Relaxed structures: V15W

The amount of Ti in V15W was varied, by putting it in place of one V atom (site 4 of 7) in cells of 32 and 16 atoms. In each cell the atoms and the lattice relaxed.

V15W (Cmmm), relaxed in BEEF-vdW (VASP):
{"group": "Cmmm", "cell": {"a": 6.024, "b": 8.524, "c": 8.501}, "sites": [["V", "2a", 0, 0, 0], ["V", "2b", 0, 0.5, 0], ["V", "2c", 0, 0.5, 0.5], ["V", "4e", 0.25, 0.25, 0], ["V", "4f", 0.25, 0.25, 0.5], ["V", "8n", 0, 0.2515, 0.2463], ["V", "8o", 0.2482, 0.5, 0.2465], ["W", "2d", 0, 0, 0.5]]}

V15W (Cmmm), relaxed in HSE06 (our DFT code) (doubtful: it relaxed to a cell whose proportions differ from the given one's by over 8%):
{"group": "Cmmm", "cell": {"a": 6.024, "b": 7.915, "c": 8.898}, "sites": [["V", "2a", 0, 0, 0], ["V", "2b", 0, 0.5, 0], ["V", "2c", 0, 0.5, 0.5], ["V", "4e", 0.25, 0.25, 0], ["V", "4f", 0.25, 0.25, 0.5], ["V", "8n", 0, 0.2509, 0.2464], ["V", "8o", 0.2488, 0.5, 0.2476], ["W", "2d", 0, 0, 0.5]]}

Ti substituting for V (site 4 of 7) in V15W (Cmmm), 3.33% Ti, relaxed in r2SCAN (our DFT code):
{"group": "C2/m", "cell": {"a": 10.398, "b": 16.984, "c": 6.01, "beta": 125.26}, "sites": [["Ti", "2d", 0, 0.5, 0.5], ["V", "2a", 0, 0, 0], ["V", "2b", 0, 0.5, 0], ["V", "2c", 0, 0, 0.5], ["V", "4f", 0.25, 0.25, 0.5], ["V", "4g", 0, 0.2496, 0], ["V", "4h", 0, 0.25, 0.5], ["V", "4i", 0.2438, 0, 0.9883], ["V", "4i", 0.2443, 0, 0.4988], ["V", "8j", 0.0019, 0.1239, 0.2511], ["V", "8j", 0.0034, 0.3736, 0.2472], ["V", "8j", 0.2491, 0.3765, 0.7478], ["V", "8j", 0.2493, 0.1238, 0.7474], ["W", "4e", 0.25, 0.25, 0]]}

Ti substituting for V (site 4 of 7) in V15W (Cmmm), 3.33% Ti, relaxed in PBEsol (our DFT code):
{"group": "C2/m", "cell": {"a": 10.296, "b": 16.879, "c": 5.958, "beta": 125.19}, "sites": [["Ti", "2d", 0, 0.5, 0.5], ["V", "2a", 0, 0, 0], ["V", "2b", 0, 0.5, 0], ["V", "2c", 0, 0, 0.5], ["V", "4f", 0.25, 0.25, 0.5], ["V", "4g", 0, 0.2498, 0], ["V", "4h", 0, 0.2502, 0.5], ["V", "4i", 0.2444, 0, 0.9898], ["V", "4i", 0.2447, 0, 0.4989], ["V", "8j", 0.0015, 0.1239, 0.2509], ["V", "8j", 0.0027, 0.374, 0.2471], ["V", "8j", 0.2492, 0.1235, 0.7474], ["V", "8j", 0.2495, 0.3766, 0.7479], ["W", "4e", 0.25, 0.25, 0]]}

Ti substituting for V (site 4 of 7) in V15W (Cmmm), 3.33% Ti, relaxed in BEEF-vdW (VASP):
{"group": "C2/m", "cell": {"a": 10.455, "b": 17.08, "c": 6.039, "beta": 125.27}, "sites": [["Ti", "2d", 0, 0.5, 0.5], ["V", "2a", 0, 0, 0], ["V", "2b", 0, 0.5, 0], ["V", "2c", 0, 0, 0.5], ["V", "4f", 0.25, 0.25, 0.5], ["V", "4g", 0, 0.2496, 0], ["V", "4h", 0, 0.2501, 0.5], ["V", "4i", 0.2445, 0, 0.9895], ["V", "4i", 0.2449, 0, 0.499], ["V", "8j", 0.0013, 0.1241, 0.2506], ["V", "8j", 0.0023, 0.3737, 0.2466], ["V", "8j", 0.2492, 0.3768, 0.7474], ["V", "8j", 0.2493, 0.1236, 0.7471], ["W", "4e", 0.25, 0.25, 0]]}

Ti substituting for V (site 4 of 7) in V15W (Cmmm), 3.33% Ti, relaxed in HSE06 (our DFT code):
{"group": "C2/m", "cell": {"a": 9.713, "b": 17.456, "c": 5.985, "beta": 122.53}, "sites": [["Ti", "2d", 0, 0.5, 0.5], ["V", "2a", 0, 0, 0], ["V", "2b", 0, 0.5, 0], ["V", "2c", 0, 0, 0.5], ["V", "4f", 0.25, 0.25, 0.5], ["V", "4g", 0, 0.2503, 0], ["V", "4h", 0, 0.2508, 0.5], ["V", "4i", 0.235, 0, 0.5009], ["V", "4i", 0.2459, 0, 0.999], ["V", "8j", 0.0004, 0.1256, 0.7556], ["V", "8j", 0.0043, 0.3745, 0.2433], ["V", "8j", 0.2459, 0.124, 0.7477], ["V", "8j", 0.2479, 0.3772, 0.7416], ["W", "4e", 0.25, 0.25, 0]]}

Ti substituting for V (site 4 of 7) in V15W (Cmmm), 6.67% Ti, relaxed in r2SCAN (our DFT code):
16
Lattice="3.0057 -4.2919 0 3.0107 4.2955 0 0 0 8.449" pbc="T T T"
V 1.503 -2.146 0
V 0 0 0
V 3.008 0.002 0
Ti 1.505 2.148 0
V 1.51 0.018 2.09
V 4.506 -0.014 2.09
V 2.964 -2.117 2.157
V 3.052 2.121 2.157
V 1.503 -2.146 4.225
W 0 0 4.225
V 3.008 0.002 4.225
V 1.505 2.148 4.225
V 2.964 -2.117 6.292
V 3.052 2.121 6.292
V 1.51 0.018 6.359
V 4.506 -0.014 6.359

Ti substituting for V (site 4 of 7) in V15W (Cmmm), 6.67% Ti, relaxed in PBEsol (our DFT code):
16
Lattice="2.9901 -4.2284 0 2.9856 4.2253 0 0 0 8.431" pbc="T T T"
V 1.495 -2.114 0
V 0 0 0
V 2.988 -0.002 0
Ti 1.493 2.113 0
V 2.952 -2.092 2.141
V 1.503 0.011 2.085
V 4.473 -0.014 2.085
V 3.023 2.089 2.141
V 1.495 -2.114 4.215
W 0 0 4.215
V 2.988 -0.002 4.215
V 1.493 2.113 4.215
V 2.952 -2.092 6.29
V 1.503 0.011 6.346
V 4.473 -0.014 6.346
V 3.023 2.089 6.29

Ti substituting for V (site 4 of 7) in V15W (Cmmm), 6.67% Ti, relaxed in BEEF-vdW (VASP):
16
Lattice="3.0251 -4.2907 0 3.0263 4.2916 0 0 0 8.532" pbc="T T T"
V 1.513 -2.145 0
V 0 0 0
V 3.026 0 0
Ti 1.513 2.146 0
V 1.522 0.015 2.108
V 4.529 -0.014 2.108
V 2.988 -2.124 2.17
V 3.063 2.125 2.17
V 1.513 -2.145 4.266
W 0 0 4.266
V 3.026 0 4.266
V 1.513 2.146 4.266
V 2.988 -2.124 6.362
V 1.522 0.015 6.424
V 4.529 -0.014 6.424
V 3.063 2.125 6.362

Ti substituting for V (site 4 of 7) in V15W (Cmmm), 6.67% Ti, relaxed in HSE06 (our DFT code) (doubtful: it relaxed to a cell whose proportions differ from the given one's by over 8%):
16
Lattice="3.0191 -4.4332 0 3.0699 4.4689 0 0 0 7.9615" pbc="T T T"
V 1.51 -2.217 0
V 0 0 0
V 3.044 0.018 0
Ti 1.535 2.234 0
V 1.54 0.038 1.964
V 4.549 -0.003 1.964
V 2.958 -2.176 2.051
V 3.131 2.212 2.051
V 1.51 -2.217 3.981
W 0 0 3.981
V 3.044 0.018 3.981
V 1.535 2.234 3.981
V 2.958 -2.176 5.91
V 3.131 2.212 5.91
V 1.54 0.038 5.998
V 4.549 -0.003 5.998
